Relaxed structures: I-4 ZnGa2Se4(100) on Pm-3m SrTiO3(100)

1 cell of ZnGa2Se4(100) on 4 of SrTiO3(100), with [010] along [011]; the film is strained by +1.5% and −0.3% in the plane and −0.5% along its normal. The learned potential PET-MAD placed the film on the substrate, for up to three pairs of terminations. DFT then relaxed up to 6 Å on each side of the interface, with the rest of the substrate held and the rest of the film rigid, and the same atoms of each slab alone.

The interface (14 Ga, 60 O, 28 Se, 20 Sr, 20 Ti and 7 Zn atoms), relaxed in r2SCAN+rVV10:
149
Lattice="3.902 3.902 0 -7.804 7.804 0 0 0 53.76" pbc="T T F"
O 0.046 1.98 7.05
O -1.913 3.937 7.044
O 1.989 3.937 7.044
O -3.856 5.881 7.05
O 0.046 5.881 7.05
O -5.815 7.839 7.044
O -1.913 7.839 7.044
O -3.856 9.783 7.05
Ti 1.89 1.905 7.137
Ti -2.012 5.806 7.137
Ti 1.89 5.806 7.137
Ti -2.012 9.708 7.137
Sr -0.035 3.886 8.878
Sr 3.867 3.886 8.878
Sr -3.937 7.787 8.878
Sr -0.035 7.787 8.878
O -1.932 1.957 8.978
O -5.834 5.859 8.978
O -1.932 5.859 8.978
O -5.834 9.761 8.978
Ti 1.908 1.948 10.946
O 0.022 1.952 10.928
O -1.923 3.902 10.929
O 1.979 3.902 10.929
Ti -1.994 5.85 10.946
Ti 1.908 5.85 10.946
O -3.88 5.854 10.928
O 0.022 5.854 10.928
O -5.825 7.804 10.929
O -1.923 7.804 10.929
O -3.88 9.756 10.928
Ti -1.994 9.752 10.946
Sr 0 0 12.867
O -1.951 1.951 12.867
O 1.951 1.951 12.867
Sr -3.902 3.902 12.867
Sr 0 3.902 12.867
O -5.853 5.853 12.867
O -1.951 5.853 12.867
Sr -3.902 7.804 12.867
Ti -1.951 1.951 14.819
O 0 1.951 14.819
Ti 1.951 1.951 14.819
O -1.951 3.902 14.819
O 1.951 3.902 14.819
Ti -5.853 5.853 14.819
O -3.902 5.853 14.819
Ti -1.951 5.853 14.819
O 0 5.853 14.819
O -5.853 7.804 14.819
O -1.951 7.804 14.819
O -3.902 9.755 14.819
Sr 0 0 16.769
O -1.951 1.951 16.769
O 1.951 1.951 16.769
Sr -3.902 3.902 16.769
Sr 0 3.902 16.769
O -5.853 5.853 16.769
O -1.951 5.853 16.769
Sr -3.902 7.804 16.769
Ti -1.951 1.951 18.721
O 0 1.951 18.721
Ti 1.951 1.951 18.721
O -1.951 3.902 18.721
O 1.951 3.902 18.721
Ti -5.853 5.853 18.721
O -3.902 5.853 18.721
Ti -1.951 5.853 18.721
O 0 5.853 18.721
O -5.853 7.804 18.721
O -1.951 7.804 18.721
O -3.902 9.755 18.721
O -1.953 1.961 20.648
Sr -3.901 3.902 20.625
Sr -0.003 3.902 20.622
Sr 3.901 3.9 20.627
Sr -3.903 7.802 20.631
O -5.855 5.863 20.667
O -1.953 5.855 20.656
O -5.846 9.739 20.659
O 0 1.993 22.606
O -1.99 3.901 22.603
O 1.992 3.91 22.572
O 0 5.812 22.612
O -3.901 5.899 22.622
O -1.903 7.799 22.624
O -3.901 9.707 22.633
Ti 1.945 1.949 22.667
Ti 1.948 5.847 22.654
Ti -1.953 5.851 22.666
O -5.9 7.808 22.671
Ti -1.956 9.747 22.678
Sr -3.876 3.891 24.37
Sr -0.001 3.898 24.358
Sr 3.856 3.904 24.383
Sr -3.901 7.788 24.402
O 1.936 2.068 24.56
O -1.946 5.815 24.572
O 1.953 5.844 24.558
O -1.936 9.721 24.579
Se -5.913 8.093 27.039
Se -1.891 8.063 27.093
Ga -5.858 6.183 28.371
Ga -2.01 6.638 28.912
Zn -5.759 9.504 28.876
Se 0.121 6.036 29.82
Se -0.113 2.204 29.88
Se -3.986 6.149 30.047
Se -3.763 9.928 30.08
Ga -0.018 0.254 31.348
Ga 0.015 4.134 31.337
Zn -3.833 4.096 31.363
Se -5.758 8.041 32.627
Se -2.037 8.035 32.652
Se -1.888 4.036 32.819
Se 1.95 4.273 32.777
Zn 1.968 2.193 34.094
Ga -5.838 6.1 34.085
Ga -1.937 6.101 34.089
Se -0.106 2.191 35.412
Se 0.109 6.082 35.379
Se -3.885 6.207 35.518
Se -3.863 9.909 35.553
Ga 0.014 0.248 36.843
Zn -3.885 4.144 36.847
Ga 0.015 4.149 36.839
Se -5.744 8.033 38.133
Se -2.057 8.044 38.165
Se -1.912 4.056 38.307
Se 1.968 4.256 38.271
Zn 1.968 2.193 39.601
Ga -5.838 6.1 39.592
Ga -1.937 6.101 39.597
Se -0.106 2.191 40.919
Se 0.109 6.082 40.886
Se -3.878 6.202 41.027
Se -3.874 9.92 41.056
Zn -3.86 4.114 42.349
Ga 0.036 4.148 42.345
Ga 0.016 0.268 42.363
Se -5.762 7.94 43.639
Se -2.015 8.162 43.65
Se 1.962 4.259 43.81
Se -1.883 4.047 43.856
Ga -2.481 6.17 44.776
Zn -5.29 9.928 44.872
Ga -5.908 6.132 45.349
Se -3.865 6.014 46.594
Se -3.889 10.095 46.7

The strained slab of I-4 ZnGa2Se4(100) alone (14 Ga, 28 Se and 7 Zn atoms), relaxed in r2SCAN+rVV10:
49
Lattice="3.902 3.902 0 -7.804 7.804 0 0 0 33.6" pbc="T T F"
Se -5.946 8.056 6.953
Se -1.849 8.042 7.068
Ga -5.87 6.178 8.3
Zn -5.747 9.451 8.787
Ga -2.02 6.66 8.885
Se -0.096 2.202 9.83
Se 0.11 6.048 9.785
Se -3.998 6.173 10.005
Se -3.767 9.926 10.022
Ga -0.019 0.253 11.287
Zn -3.829 4.116 11.312
Ga 0.019 4.131 11.286
Se -5.762 8.045 12.581
Se -2.035 8.043 12.608
Se 1.954 4.277 12.726
Se -1.887 4.043 12.772
Zn 1.971 2.2 14.044
Ga -5.835 6.106 14.035
Ga -1.933 6.108 14.039
Se 0.113 6.089 15.329
Se -0.102 2.198 15.362
Se -3.881 6.213 15.468
Se -3.86 9.916 15.503
Ga 0.018 0.255 16.793
Zn -3.882 4.151 16.797
Ga 0.018 4.155 16.789
Se -5.74 8.04 18.083
Se -2.054 8.051 18.115
Se 1.972 4.262 18.221
Se -1.909 4.063 18.257
Ga -5.835 6.106 19.542
Ga -1.933 6.108 19.547
Zn 1.971 2.2 19.551
Se 0.113 6.089 20.836
Se -0.102 2.198 20.869
Se -3.874 6.208 20.977
Se -3.871 9.927 21.006
Ga 0.02 0.274 22.313
Zn -3.857 4.121 22.299
Ga 0.04 4.154 22.295
Se -5.758 7.947 23.588
Se -2.011 8.169 23.6
Se -1.879 4.054 23.806
Se 1.966 4.266 23.761
Ga -2.478 6.176 24.726
Zn -5.287 9.935 24.822
Ga -5.904 6.139 25.299
Se -3.861 6.02 26.544
Se -3.885 10.102 26.65

The interface (14 Ga, 60 O, 28 Se, 20 Sr, 20 Ti and 7 Zn atoms), relaxed in r2SCAN+rVV10:
149
Lattice="3.902 3.902 0 -7.804 7.804 0 0 0 53.76" pbc="T T F"
O 1.948 1.948 6.97
O -1.954 5.85 6.97
O 1.948 5.85 6.97
O -1.954 9.752 6.97
Sr -3.898 3.904 7.178
Sr 0.004 3.904 7.178
Sr -7.8 7.806 7.178
Sr -3.898 7.806 7.178
O -0.001 1.949 8.916
Ti -1.95 1.952 8.87
Ti 1.952 1.952 8.87
O -1.952 3.9 8.915
O 1.95 3.9 8.915
Ti -5.852 5.854 8.87
O -3.903 5.851 8.916
Ti -1.95 5.854 8.87
O -0.001 5.851 8.916
O -5.854 7.802 8.915
O -1.952 7.802 8.915
O -3.903 9.753 8.916
Sr 0.002 0.001 10.924
O 1.95 1.949 10.881
Sr -3.9 3.903 10.924
Sr 0.002 3.903 10.924
O -1.952 5.851 10.881
O 1.95 5.851 10.881
Sr -3.9 7.805 10.924
O -1.952 9.753 10.881
Ti -1.951 1.951 12.816
O 0 1.951 12.816
Ti 1.951 1.951 12.816
O -1.951 3.902 12.816
O 1.951 3.902 12.816
Ti -5.853 5.853 12.816
O -3.902 5.853 12.816
Ti -1.951 5.853 12.816
O 0 5.853 12.816
O -5.853 7.804 12.816
O -1.951 7.804 12.816
O -3.902 9.755 12.816
Sr 0 0 14.767
O -1.951 1.951 14.767
O 1.951 1.951 14.767
Sr -3.902 3.902 14.767
Sr 0 3.902 14.767
O -5.853 5.853 14.767
O -1.951 5.853 14.767
Sr -3.902 7.804 14.767
Ti -1.951 1.951 16.718
O 0 1.951 16.718
Ti 1.951 1.951 16.718
O -1.951 3.902 16.718
O 1.951 3.902 16.718
Ti -5.853 5.853 16.718
O -3.902 5.853 16.718
Ti -1.951 5.853 16.718
O 0 5.853 16.718
O -5.853 7.804 16.718
O -1.951 7.804 16.718
O -3.902 9.755 16.718
Sr 0 0 18.669
O -1.951 1.951 18.669
O 1.951 1.951 18.669
Sr -3.902 3.902 18.669
Sr 0 3.902 18.669
O -5.853 5.853 18.669
O -1.951 5.853 18.669
Sr -3.902 7.804 18.669
Ti 1.915 1.986 20.591
O 0.025 2.053 20.614
O -2.048 3.889 20.61
O 2.087 3.89 20.601
O 0.013 5.727 20.63
Ti -1.994 5.878 20.616
Ti 1.907 5.876 20.61
O -3.896 5.954 20.606
O -5.95 7.792 20.619
O -1.823 7.792 20.622
O -3.883 9.624 20.595
Ti -1.993 9.78 20.59
O -1.904 1.931 22.559
O -1.986 5.826 22.575
O -1.957 9.747 22.574
O -5.793 9.755 22.564
Sr -0.032 0.038 22.664
Sr -0.052 3.921 22.677
Sr -3.932 7.825 22.66
Sr -0.042 7.815 22.673
O 0.065 1.917 24.446
Ti 1.901 2.006 24.398
O 0.044 5.832 24.39
Ti 1.864 5.9 24.423
Ti -2.024 9.817 24.405
O -1.913 3.858 24.513
O 1.983 3.867 24.522
O -3.89 5.802 24.52
Ti -2.06 5.907 24.453
O -5.81 7.77 24.502
O -1.944 7.762 24.49
O -3.862 9.731 24.544
Se -1.091 2.009 27.228
Se -1.193 5.941 27.166
Ga -1.496 4.03 28.437
Zn -1.471 7.398 28.94
Ga 2.31 4.507 28.991
Se -7.26 7.81 29.911
Se -3.602 7.887 29.953
Se -3.333 3.93 30.11
Se 0.359 4.057 30.167
Zn 0.522 1.978 31.434
Ga -3.471 5.935 31.413
Ga -3.449 9.819 31.417
Se -1.593 2.015 32.725
Se -1.413 5.921 32.7
Se -5.405 6.045 32.844
Se -5.346 9.709 32.907
Ga -1.494 3.978 34.155
Ga 2.407 3.98 34.159
Zn -1.492 7.876 34.164
Se -7.252 7.863 35.449
Se -3.566 7.874 35.481
Se -3.421 3.886 35.623
Se 0.46 4.085 35.587
Zn 0.459 2.023 36.917
Ga -3.445 5.931 36.913
Ga -3.445 9.831 36.908
Se -1.615 2.021 38.235
Se -1.399 5.912 38.202
Se -5.393 6.037 38.341
Se -5.372 9.739 38.377
Ga -1.494 3.978 39.662
Ga 2.407 3.98 39.666
Zn -1.492 7.876 39.671
Se -7.252 7.863 40.956
Se -3.566 7.874 40.989
Se -3.432 3.897 41.126
Se 0.467 4.08 41.097
Zn 0.484 1.993 42.419
Ga -3.444 5.951 42.432
Ga -3.423 9.831 42.415
Se -1.573 2.139 43.72
Se -1.417 5.819 43.708
Se -5.399 6.04 43.88
Se -5.343 9.73 43.926
Ga 1.863 4.048 44.845
Zn -0.946 7.807 44.941
Ga -1.563 4.011 45.419
Se 0.48 3.893 46.664
Se -3.446 4.072 46.77
